Relaxed structures from a DFT study of Pb on Si's site at the intrinsic stacking fault on (111) in Si (Fd-3m)

They can include metastable forms, forms that only their symmetry keeps from distorting, and reference structures, such as a clean host or a free molecule. Many lattices were held, and may come from another functional. Learned potentials proposed many of the starting structures, and made any amorphous part.

A periodic cell with the fault and a point defect at one site (1 Pb and 191 Si atoms), relaxed in r2SCAN:
192
Lattice="11.54 -6.6626 0 0 13.3252 0 0 0 25.1684" pbc="T T T"
Si 5.763 -3.328 2.323
Si 9.616 -3.331 2.328
Si 0 -0.001 2.331
Si 3.848 0 2.328
Si 7.694 -0.001 2.334
Si 1.924 3.331 2.329
Si 5.777 3.335 2.323
Si 9.617 3.33 2.328
Si 0 6.654 2.323
Si 3.847 6.662 2.334
Si 7.693 6.662 2.328
Si 1.924 9.993 2.328
Si 7.686 -4.438 3.098
Si 1.925 -1.112 3.113
Si 5.769 -1.11 3.116
Si 9.617 -1.112 3.116
Si 0 2.222 3.112
Si 3.855 2.225 3.098
Si 7.695 2.221 3.116
Si 1.924 5.551 3.116
Si 5.771 5.552 3.116
Si 9.616 5.551 3.112
Si 0 8.874 3.098
Si 3.846 8.884 3.116
Si 7.679 -4.433 5.446
Si 3.862 2.229 5.446
Si 0 8.866 5.446
Si 1.926 -1.112 5.466
Si 5.769 -1.109 5.471
Si 9.616 -1.113 5.472
Si 0 2.222 5.466
Si 7.696 2.221 5.472
Si 1.924 5.549 5.472
Si 5.772 5.554 5.471
Si 9.615 5.551 5.465
Si 3.844 8.884 5.472
Si 9.596 -5.541 6.22
Si 1.945 1.122 6.22
Si 0.001 11.08 6.22
Si 3.846 -2.22 6.258
Si 7.691 -2.221 6.252
Si 5.772 1.113 6.252
Si 9.619 1.108 6.253
Si 0 4.44 6.258
Si 3.85 4.441 6.253
Si 7.695 4.442 6.258
Si 1.922 7.77 6.253
Si 5.769 7.775 6.252
Si 9.589 -5.536 8.562
Si 3.847 -2.221 8.613
Si 7.692 -2.222 8.608
Si 1.952 1.126 8.562
Si 5.77 1.112 8.608
Si 9.619 1.11 8.608
Si 0 4.441 8.613
Si 3.849 4.44 8.608
Si 7.694 4.442 8.613
Si 1.922 7.772 8.608
Si 5.771 7.775 8.607
Si 0 11.072 8.562
Si 0.001 0 9.165
Si 5.769 -3.331 9.403
Si 9.615 -3.331 9.4
Si 3.849 0.002 9.401
Si 7.694 0 9.395
Si 1.926 3.331 9.401
Si 5.772 3.332 9.403
Si 9.618 3.329 9.401
Si 0.001 6.661 9.403
Si 3.847 6.663 9.395
Si 7.692 6.664 9.4
Si 1.923 9.992 9.401
Si 5.763 -3.327 11.777
Si 9.585 -3.288 11.775
Pb 0 0 11.75
Si 3.901 0.007 11.776
Si 7.694 0 11.767
Si 5.779 3.336 11.777
Si 9.596 3.281 11.776
Si 1.957 3.374 11.776
Si 0 6.654 11.777
Si 3.847 6.662 11.767
Si 7.64 6.669 11.775
Si 1.946 9.944 11.776
Si 9.438 -5.449 12.637
Si 3.841 -2.217 12.573
Si 7.669 -2.196 12.569
Si 5.805 1.119 12.569
Si 9.607 1.076 12.569
Si 2.102 1.213 12.637
Si 0.001 4.434 12.573
Si 7.701 4.446 12.573
Si 3.872 4.467 12.569
Si 1.934 7.739 12.569
Si 5.736 7.781 12.569
Si 0.001 10.898 12.638
Si 3.844 -2.219 14.947
Si 7.689 -2.217 14.943
Si 5.777 1.112 14.943
Si 9.615 1.104 14.943
Si 0.001 4.438 14.947
Si 3.852 4.446 14.943
Si 7.697 4.443 14.947
Si 1.925 7.767 14.943
Si 5.764 7.774 14.943
Si 9.591 -5.537 14.981
Si 1.951 1.125 14.981
Si 0.001 11.074 14.981
Si 5.769 -3.33 15.732
Si 9.612 -3.318 15.749
Si 0.001 0 15.705
Si 3.862 -0.002 15.75
Si 7.694 0 15.737
Si 1.929 3.345 15.75
Si 5.773 3.333 15.733
Si 9.609 3.32 15.75
Si 0.001 6.66 15.733
Si 3.847 6.663 15.737
Si 7.68 6.66 15.749
Si 1.933 9.982 15.75
Si 5.771 -3.332 18.087
Si 9.616 -3.324 18.097
Si 0 0 18.065
Si 3.855 -0.003 18.098
Si 7.694 0 18.09
Si 1.925 3.339 18.098
Si 5.77 3.331 18.087
Si 9.611 3.326 18.098
Si 0 6.662 18.087
Si 3.847 6.662 18.09
Si 7.686 6.659 18.097
Si 1.93 9.988 18.098
Si 7.693 -4.442 18.873
Si 1.922 -1.11 18.864
Si 5.775 -1.114 18.877
Si 9.617 -1.106 18.877
Si 0.001 2.219 18.864
Si 3.848 2.221 18.873
Si 7.689 2.218 18.878
Si 5.766 5.549 18.877
Si 1.924 5.557 18.877
Si 9.619 5.553 18.864
Si 0.001 8.882 18.873
Si 3.852 8.881 18.877
Si 7.693 -4.442 21.227
Si 1.921 -1.109 21.219
Si 5.772 -1.112 21.229
Si 9.617 -1.108 21.229
Si 0 2.218 21.219
Si 3.847 2.221 21.227
Si 7.691 2.219 21.229
Si 1.924 5.554 21.229
Si 5.768 5.55 21.229
Si 9.619 5.553 21.219
Si 0 8.882 21.227
Si 3.849 8.882 21.229
Si 9.617 -5.553 22.007
Si 3.845 -2.22 22.003
Si 7.695 -2.221 22.011
Si 1.923 1.11 22.007
Si 5.77 1.109 22.012
Si 9.617 1.111 22.012
Si 0 4.439 22.003
Si 3.846 4.441 22.012
Si 7.696 4.442 22.003
Si 1.924 7.774 22.012
Si 5.771 7.772 22.011
Si 0 11.104 22.007
Si 9.617 -5.553 24.361
Si 3.844 -2.22 24.356
Si 7.693 -2.221 24.364
Si 1.923 1.11 24.361
Si 5.77 1.11 24.364
Si 9.617 1.11 24.364
Si 0 4.438 24.356
Si 3.847 4.441 24.364
Si 7.696 4.443 24.356
Si 1.924 7.772 24.364
Si 5.77 7.772 24.364
Si 0 11.104 24.361
Si 5.766 -3.329 25.14
Si 9.618 -3.332 25.144
Si 0 0 25.145
Si 3.847 -0.001 25.144
Si 7.694 -0.001 25.148
Si 1.923 3.331 25.144
Si 5.775 3.333 25.14
Si 9.617 3.331 25.144
Si 0 6.657 25.14
Si 3.847 6.662 25.148
Si 7.694 6.662 25.144
Si 1.924 9.994 25.144

A periodic cell with the fault and a point defect at one site (1 Pb and 191 Si atoms), relaxed in r2SCAN:
192
Lattice="11.54 -6.6626 0 0 13.3252 0 0 0 25.1684" pbc="T T T"
Si 5.76 -3.325 2.317
Si 9.617 -3.333 2.328
Si 0 0 2.335
Si 3.847 0.001 2.327
Si 7.694 0 2.33
Si 1.925 3.331 2.327
Si 5.782 3.337 2.316
Si 9.618 3.331 2.328
Si 0 6.65 2.316
Si 3.847 6.663 2.331
Si 7.694 6.663 2.329
Si 1.923 9.994 2.328
Si 7.68 -4.434 3.09
Si 1.924 -1.11 3.118
Si 5.769 -1.109 3.113
Si 9.617 -1.113 3.113
Si 0.001 2.221 3.118
Si 3.861 2.229 3.089
Si 7.697 2.221 3.113
Si 1.924 5.55 3.113
Si 5.772 5.554 3.113
Si 9.617 5.552 3.119
Si 0.001 8.867 3.09
Si 3.845 8.884 3.113
Si 7.672 -4.43 5.435
Si 3.868 2.233 5.434
Si 0 8.859 5.435
Si 1.926 -1.112 5.475
Si 5.769 -1.108 5.468
Si 9.614 -1.114 5.468
Si 0 2.225 5.475
Si 7.697 2.219 5.468
Si 1.926 5.55 5.468
Si 5.772 5.555 5.468
Si 9.613 5.55 5.476
Si 3.844 8.882 5.468
Si 9.587 -5.534 6.215
Si 1.954 1.128 6.214
Si 0 11.069 6.214
Si 3.849 -2.222 6.256
Si 7.689 -2.22 6.252
Si 5.774 1.113 6.252
Si 9.618 1.105 6.252
Si 0.001 4.445 6.256
Si 3.851 4.443 6.252
Si 7.691 4.439 6.256
Si 1.923 7.768 6.252
Si 5.766 7.775 6.253
Si 9.436 -5.449 8.541
Si 2.102 1.214 8.54
Si -0.001 10.897 8.54
Si 3.839 -2.217 8.61
Si 7.667 -2.199 8.609
Si 5.803 1.12 8.609
Si 9.609 1.075 8.609
Si 0 4.434 8.61
Si 7.7 4.445 8.611
Si 3.873 4.464 8.609
Si 1.931 7.739 8.609
Si 5.736 7.783 8.609
Si 9.584 -3.288 9.402
Pb -0.001 0 9.401
Si 3.9 0.007 9.401
Si 7.693 -0.001 9.401
Si 5.779 3.335 9.402
Si 9.596 3.28 9.402
Si 1.957 3.375 9.401
Si 0 6.653 9.402
Si 3.847 6.662 9.402
Si 7.639 6.669 9.402
Si 1.943 9.944 9.402
Si 5.76 9.998 9.402
Si 5.768 -3.332 11.776
Si 9.615 -3.332 11.777
Si 3.846 0.002 11.776
Si 7.693 -0.001 11.774
Si 1.926 3.331 11.776
Si 5.771 3.33 11.775
Si 9.618 3.329 11.777
Si 0 6.662 11.775
Si 3.847 6.662 11.774
Si 7.693 6.664 11.777
Si 1.92 9.993 11.777
Si 0 0.001 11.987
Si 9.592 -5.539 12.614
Si 3.845 -2.221 12.568
Si 7.692 -2.221 12.57
Si 1.946 1.124 12.614
Si 5.77 1.109 12.569
Si 9.616 1.108 12.57
Si 0 4.441 12.568
Si 3.848 4.442 12.569
Si 7.694 4.441 12.569
Si 11.539 4.415 12.614
Si 1.924 7.773 12.57
Si 5.769 7.773 12.57
Si 3.844 -2.22 14.942
Si 7.691 -2.22 14.943
Si 5.773 1.111 14.942
Si 9.617 1.107 14.942
Si 0 4.439 14.942
Si 3.85 4.443 14.942
Si 7.696 4.443 14.943
Si 1.924 7.77 14.943
Si 5.768 7.775 14.943
Si 9.599 -5.542 14.976
Si 1.94 1.12 14.975
Si 0 11.085 14.976
Si 5.768 -3.33 15.731
Si 9.614 -3.321 15.744
Si 0 0 15.729
Si 3.857 -0.002 15.744
Si 7.694 0 15.731
Si 1.927 3.342 15.744
Si 5.773 3.332 15.731
Si 9.61 3.323 15.744
Si 0.001 6.66 15.731
Si 3.847 6.662 15.731
Si 7.683 6.66 15.745
Si 1.93 9.986 15.744
Si 5.771 -3.332 18.085
Si 9.617 -3.326 18.094
Si 0 0 18.082
Si 3.852 -0.003 18.093
Si 7.694 0 18.084
Si 1.924 3.337 18.093
Si 5.77 3.331 18.085
Si 9.612 3.328 18.094
Si 0 6.663 18.085
Si 3.847 6.663 18.085
Si 7.689 6.66 18.094
Si 1.929 9.991 18.093
Si 7.694 -4.442 18.871
Si 1.924 -1.11 18.867
Si 5.774 -1.112 18.873
Si 9.617 -1.106 18.873
Si 0.001 2.22 18.867
Si 3.847 2.221 18.869
Si 7.69 2.218 18.873
Si 1.924 5.557 18.872
Si 5.767 5.55 18.873
Si 9.618 5.552 18.868
Si 0.001 8.883 18.87
Si 3.851 8.881 18.873
Si 7.695 -4.442 21.225
Si 1.923 -1.11 21.22
Si 5.773 -1.112 21.225
Si 9.617 -1.108 21.225
Si 0.001 2.219 21.22
Si 3.847 2.221 21.224
Si 7.692 2.22 21.225
Si 1.924 5.555 21.225
Si 5.768 5.551 21.225
Si 9.619 5.553 21.221
Si 0.001 8.884 21.224
Si 3.85 8.882 21.225
Si 9.619 -5.553 22.007
Si 3.847 -2.22 22.001
Si 7.696 -2.221 22.009
Si 1.924 1.11 22.006
Si 5.77 1.109 22.008
Si 9.617 1.112 22.008
Si 0.001 4.44 22.001
Si 3.846 4.442 22.008
Si 7.695 4.443 22.002
Si 1.925 7.775 22.008
Si 5.772 7.772 22.009
Si 0.001 11.105 22.007
Si 9.618 -5.553 24.361
Si 3.845 -2.219 24.353
Si 7.695 -2.221 24.362
Si 1.924 1.11 24.36
Si 5.771 1.11 24.361
Si 9.617 1.111 24.361
Si 0.001 4.438 24.352
Si 3.847 4.442 24.361
Si 7.697 4.444 24.353
Si 1.924 7.774 24.361
Si 5.771 7.772 24.362
Si 0.001 11.105 24.361
Si 5.766 -3.328 25.135
Si 9.62 -3.332 25.143
Si 0.001 0 25.147
Si 3.847 -0.001 25.142
Si 7.694 0 25.145
Si 1.923 3.331 25.142
Si 5.776 3.334 25.134
Si 9.617 3.333 25.143
Si 0.001 6.657 25.134
Si 3.847 6.663 25.145
Si 7.696 6.661 25.143
Si 1.925 9.996 25.143

A periodic cell with the fault and a point defect at one site (1 Pb and 191 Si atoms), relaxed in r2SCAN:
192
Lattice="11.54 -6.6626 0 0 13.3252 0 0 0 25.1684" pbc="T T T"
Si 5.768 -3.331 2.33
Si 9.6 -3.322 2.303
Si 3.847 -0.001 2.327
Si 7.692 0.002 2.33
Si 11.539 -0.001 2.33
Si 1.922 3.334 2.327
Si 5.785 3.341 2.303
Si 9.618 3.332 2.33
Si 3.847 6.662 2.33
Si 7.693 6.664 2.33
Si 11.537 6.662 2.326
Si 1.923 9.976 2.303
Si 7.693 -4.44 3.112
Si 11.517 -4.428 3.08
Si 5.77 -1.11 3.116
Si 9.615 -1.11 3.112
Si 3.868 2.234 3.08
Si 7.693 2.223 3.112
Si 1.923 5.553 3.116
Si 5.771 5.552 3.113
Si 9.615 5.552 3.115
Si 0.001 8.883 3.112
Si 3.845 8.883 3.112
Si 1.922 12.189 3.08
Si 11.511 -4.426 5.423
Si 3.873 2.237 5.423
Si 1.923 12.182 5.423
Si 7.695 -4.442 5.469
Si 5.774 -1.113 5.472
Si 9.618 -1.112 5.469
Si 7.69 2.22 5.47
Si 9.612 5.55 5.471
Si 1.923 5.557 5.472
Si 5.767 5.55 5.47
Si 0 8.886 5.469
Si 3.846 8.885 5.47
Si 1.922 1.11 6.023
Si 3.85 -2.219 6.258
Si 7.697 -2.223 6.26
Si 5.769 1.106 6.258
Si 9.616 1.111 6.252
Si 0.003 4.444 6.258
Si 3.842 4.444 6.258
Si 7.689 4.439 6.26
Si 11.535 4.444 6.258
Si 1.923 7.778 6.26
Si 5.77 7.773 6.252
Si 9.616 7.769 6.258
Si 7.699 -2.224 8.616
Si 11.517 -2.175 8.616
Pb 1.923 1.11 8.597
Si 5.821 1.106 8.617
Si 9.616 1.111 8.606
Si 7.686 4.437 8.616
Si 11.511 4.398 8.616
Si 3.869 4.487 8.616
Si 1.924 7.78 8.616
Si 5.77 7.772 8.606
Si 9.565 7.77 8.616
Si 3.875 11.061 8.617
Si 9.62 -3.334 9.411
Si 7.727 -0.007 9.403
Si 11.53 0.032 9.403
Si 5.765 3.328 9.412
Si 9.594 3.307 9.403
Si 3.858 6.694 9.403
Si 7.661 6.655 9.403
Si 1.923 9.998 9.411
Si 5.793 9.968 9.403
Si 4.023 -0.103 9.477
Si 1.923 3.535 9.477
Si 11.363 6.56 9.477
Si 9.62 -3.332 11.784
Si 3.874 -0.017 11.818
Si 7.699 -0.001 11.777
Si 11.539 0.006 11.777
Si 5.768 3.329 11.785
Si 9.613 3.328 11.777
Si 1.923 3.362 11.819
Si 11.513 6.647 11.819
Si 3.849 6.667 11.778
Si 7.689 6.661 11.778
Si 1.924 9.997 11.784
Si 5.775 9.989 11.777
Si 1.924 1.11 12.544
Si 7.695 -2.222 12.571
Si 11.53 -2.209 12.59
Si 5.785 1.112 12.591
Si 9.617 1.111 12.574
Si 7.692 4.44 12.572
Si 11.536 4.427 12.59
Si 3.856 4.452 12.59
Si 1.924 7.774 12.572
Si 5.77 7.772 12.574
Si 9.602 7.776 12.59
Si 3.853 11.089 12.59
Si 7.694 -2.221 14.944
Si 1.925 1.11 14.924
Si 9.618 1.111 14.945
Si 7.694 4.442 14.944
Si 1.924 7.773 14.944
Si 5.771 7.773 14.945
Si 9.611 -5.549 14.956
Si 11.535 -2.216 14.956
Si 5.779 1.113 14.956
Si 3.854 4.446 14.956
Si 0 11.097 14.956
Si 3.849 11.096 14.956
Si 5.775 -3.334 15.737
Si 9.615 -3.329 15.741
Si 0.003 0.001 15.725
Si 3.847 0 15.725
Si 7.699 -0.002 15.737
Si 1.924 3.33 15.725
Si 5.775 3.333 15.741
Si 9.614 3.329 15.737
Si 0.001 6.667 15.737
Si 3.848 6.667 15.737
Si 7.691 6.661 15.737
Si 1.924 9.99 15.741
Si 5.773 -3.332 18.088
Si 9.617 -3.331 18.091
Si 0.003 0.001 18.078
Si 3.846 0.002 18.079
Si 7.697 -0.001 18.088
Si 1.925 3.329 18.078
Si 5.772 3.332 18.092
Si 9.615 3.33 18.088
Si 0.001 6.666 18.088
Si 3.848 6.666 18.088
Si 7.692 6.662 18.088
Si 1.924 9.993 18.091
Si 7.695 -4.443 18.871
Si 1.925 -1.109 18.867
Si 5.769 -1.109 18.863
Si 9.62 -1.11 18.871
Si 0.003 2.221 18.867
Si 3.847 2.22 18.867
Si 7.694 2.219 18.872
Si 1.925 5.55 18.862
Si 5.77 5.553 18.872
Si 9.62 5.554 18.862
Si 0 8.885 18.871
Si 3.849 8.885 18.872
Si 7.693 -4.442 21.224
Si 1.924 -1.109 21.221
Si 5.768 -1.108 21.215
Si 9.618 -1.109 21.224
Si 0.001 2.221 21.221
Si 3.847 2.221 21.222
Si 7.694 2.221 21.224
Si 1.924 5.55 21.215
Si 5.77 5.554 21.224
Si 9.619 5.554 21.214
Si 0 8.884 21.224
Si 3.848 8.884 21.224
Si 9.618 -5.552 22.003
Si 3.848 -2.219 22.004
Si 7.691 -2.218 21.998
Si 1.924 1.111 22.008
Si 5.77 1.11 22.004
Si 9.617 1.111 22.008
Si 0.002 4.442 22.003
Si 3.846 4.443 22.004
Si 7.698 4.445 21.998
Si 1.924 7.77 21.998
Si 5.771 7.774 22.009
Si 0 11.106 22.003
Si 7.686 -2.216 24.349
Si 7.7 4.446 24.349
Si 1.923 7.766 24.349
Si 9.615 -5.552 24.356
Si 3.847 -2.221 24.357
Si 1.923 1.111 24.362
Si 5.77 1.111 24.357
Si 9.616 1.111 24.362
Si 0 4.443 24.356
Si 3.847 4.443 24.357
Si 5.77 7.774 24.362
Si -0.001 11.104 24.356
Si 5.77 -3.33 25.143
Si 9.608 -3.326 25.124
Si 3.848 0 25.142
Si 7.693 0.001 25.143
Si 1.923 3.334 25.142
Si 5.778 3.337 25.125
Si 9.617 3.333 25.143
Si 0 6.663 25.143
Si 3.846 6.663 25.143
Si 7.694 6.663 25.143
Si 11.538 6.662 25.141
Si 1.923 9.985 25.124

A periodic cell with the fault and a point defect at one site (1 Pb and 191 Si atoms), relaxed in r2SCAN:
192
Lattice="11.54 -6.6626 0 0 13.3252 0 0 0 25.1684" pbc="T T T"
Si 9.596 -3.319 2.293
Si 3.85 -0.002 2.333
Si 7.693 0.003 2.328
Si 11.538 -0.002 2.328
Si 1.924 3.336 2.333
Si 5.792 3.345 2.292
Si 9.62 3.33 2.328
Si 3.849 6.662 2.328
Si 7.694 6.666 2.328
Si 11.537 6.66 2.333
Si 1.924 9.969 2.293
Si 5.768 9.993 2.328
Si 7.691 -4.439 3.112
Si 11.51 -4.424 3.071
Si 5.773 -1.111 3.115
Si 9.613 -1.11 3.112
Si 3.878 2.24 3.071
Si 7.696 2.224 3.112
Si 1.924 5.556 3.115
Si 5.774 5.554 3.113
Si 9.614 5.55 3.115
Si 0.001 8.88 3.112
Si 3.847 8.881 3.113
Si 1.924 12.179 3.071
Si 11.361 -4.339 5.397
Si 4.025 2.324 5.397
Si 1.924 12.009 5.397
Si 5.766 -1.107 5.47
Si 9.593 -1.089 5.471
Si 7.725 2.23 5.471
Si 11.532 2.189 5.471
Si 1.923 5.548 5.47
Si 5.794 5.575 5.471
Si 9.621 5.554 5.47
Si 3.855 8.852 5.472
Si 7.663 8.893 5.471
Pb 1.923 1.111 6.249
Si 7.687 -2.217 6.26
Si 11.511 -2.179 6.257
Si 5.822 1.116 6.258
Si 9.617 1.11 6.259
Si 7.7 4.446 6.259
Si 11.519 4.395 6.257
Si 3.876 4.484 6.258
Si 1.924 7.766 6.259
Si 5.771 7.773 6.259
Si 9.566 7.777 6.258
Si 3.869 11.058 6.258
Si 9.617 -5.548 8.616
Si 7.691 -2.219 8.615
Si 11.536 -2.224 8.616
Si 5.769 1.115 8.616
Si 9.616 1.11 8.613
Si 3.85 4.44 8.616
Si 7.696 4.444 8.615
Si 1.923 7.77 8.615
Si 5.77 7.774 8.614
Si 0.004 11.102 8.616
Si 3.842 11.103 8.616
Si 1.923 1.111 8.821
Si 5.768 -3.331 9.405
Si 9.614 -3.329 9.409
Si 3.87 -0.013 9.45
Si 7.692 0.002 9.405
Si 11.539 -0.002 9.404
Si 5.773 3.334 9.409
Si 9.619 3.331 9.405
Si 1.924 3.359 9.449
Si 11.516 6.649 9.449
Si 3.848 6.662 9.405
Si 7.695 6.665 9.405
Si 1.923 9.99 9.409
Si 5.772 -3.331 11.778
Si 9.619 -3.332 11.782
Si 3.864 -0.009 11.811
Si 7.695 -0.001 11.778
Si 5.768 3.33 11.782
Si 9.614 3.331 11.778
Si 1.924 3.352 11.81
Si 0.001 6.666 11.778
Si 3.846 6.666 11.778
Si 7.691 6.662 11.778
Si 11.522 6.653 11.811
Si 1.923 9.997 11.782
Si 7.695 -2.221 12.571
Si 11.533 -2.212 12.584
Si 1.923 1.111 12.567
Si 5.78 1.113 12.584
Si 9.617 1.111 12.569
Si 7.692 4.441 12.571
Si 11.536 4.432 12.585
Si 3.854 4.45 12.584
Si 1.923 7.776 12.571
Si 5.77 7.774 12.569
Si 9.606 7.775 12.585
Si 3.85 11.095 12.585
Si 7.693 -2.22 14.943
Si 1.923 1.111 14.938
Si 9.617 1.111 14.94
Si 7.693 4.442 14.943
Si 1.923 7.774 14.943
Si 5.77 7.774 14.941
Si 9.612 -5.549 14.952
Si 11.536 -2.217 14.952
Si 5.775 1.113 14.952
Si 3.851 4.445 14.952
Si 0 11.1 14.952
Si 3.847 11.1 14.952
Si 5.773 -3.333 15.733
Si 9.615 -3.329 15.738
Si 0.001 0.001 15.728
Si 3.846 0.001 15.728
Si 7.697 0 15.733
Si 1.924 3.332 15.728
Si 5.772 3.333 15.738
Si 9.614 3.33 15.733
Si 0 6.667 15.733
Si 3.847 6.666 15.733
Si 7.691 6.662 15.733
Si 1.923 9.993 15.738
Si 5.772 -3.332 18.085
Si 9.616 -3.33 18.089
Si 0.001 0.001 18.08
Si 3.846 0.001 18.079
Si 7.695 0 18.084
Si 1.923 3.331 18.079
Si 5.771 3.332 18.089
Si 9.615 3.331 18.084
Si 0 6.665 18.084
Si 3.847 6.665 18.084
Si 7.691 6.662 18.084
Si 1.923 9.994 18.089
Si 7.693 -4.443 18.869
Si 1.923 -1.108 18.866
Si 5.769 -1.109 18.86
Si 9.618 -1.109 18.869
Si 0.001 2.221 18.866
Si 3.846 2.221 18.866
Si 7.693 2.22 18.869
Si 11.539 2.223 18.869
Si 1.923 5.551 18.86
Si 5.769 5.553 18.869
Si 9.618 5.554 18.86
Si 3.848 8.885 18.869
Si 7.693 -4.442 21.222
Si 1.923 -1.109 21.22
Si 5.767 -1.108 21.212
Si 9.617 -1.109 21.222
Si 0.001 2.221 21.22
Si 3.846 2.221 21.22
Si 7.694 2.221 21.221
Si 1.923 5.549 21.212
Si 5.77 5.553 21.222
Si 9.62 5.554 21.212
Si -0.001 8.884 21.222
Si 3.847 8.884 21.222
Si 9.618 -5.553 22.002
Si 3.847 -2.219 22.002
Si 7.688 -2.217 21.994
Si 1.924 1.111 22.006
Si 5.769 1.11 22.001
Si 9.617 1.111 22.006
Si 0.002 4.442 22.002
Si 3.845 4.442 22.002
Si 7.699 4.446 21.994
Si 1.924 7.767 21.994
Si 5.77 7.774 22.006
Si 0 11.106 22.002
Si 7.682 -2.214 24.344
Si 7.705 4.449 24.344
Si 1.923 7.76 24.344
Si 9.617 -5.552 24.355
Si 3.846 -2.221 24.355
Si 1.924 1.111 24.362
Si 5.77 1.112 24.355
Si 9.617 1.111 24.36
Si 0 4.441 24.355
Si 3.847 4.442 24.355
Si 5.77 7.774 24.36
Si 0.001 11.104 24.355
Si 5.768 -3.33 25.141
Si 9.603 -3.323 25.116
Si 0 0 25.145
Si 3.848 0 25.145
Si 7.691 0.002 25.141
Si 1.924 3.332 25.145
Si 5.785 3.34 25.116
Si 9.619 3.332 25.141
Si 0 6.66 25.141
Si 3.848 6.661 25.141
Si 7.696 6.665 25.141
Si 1.924 9.977 25.116
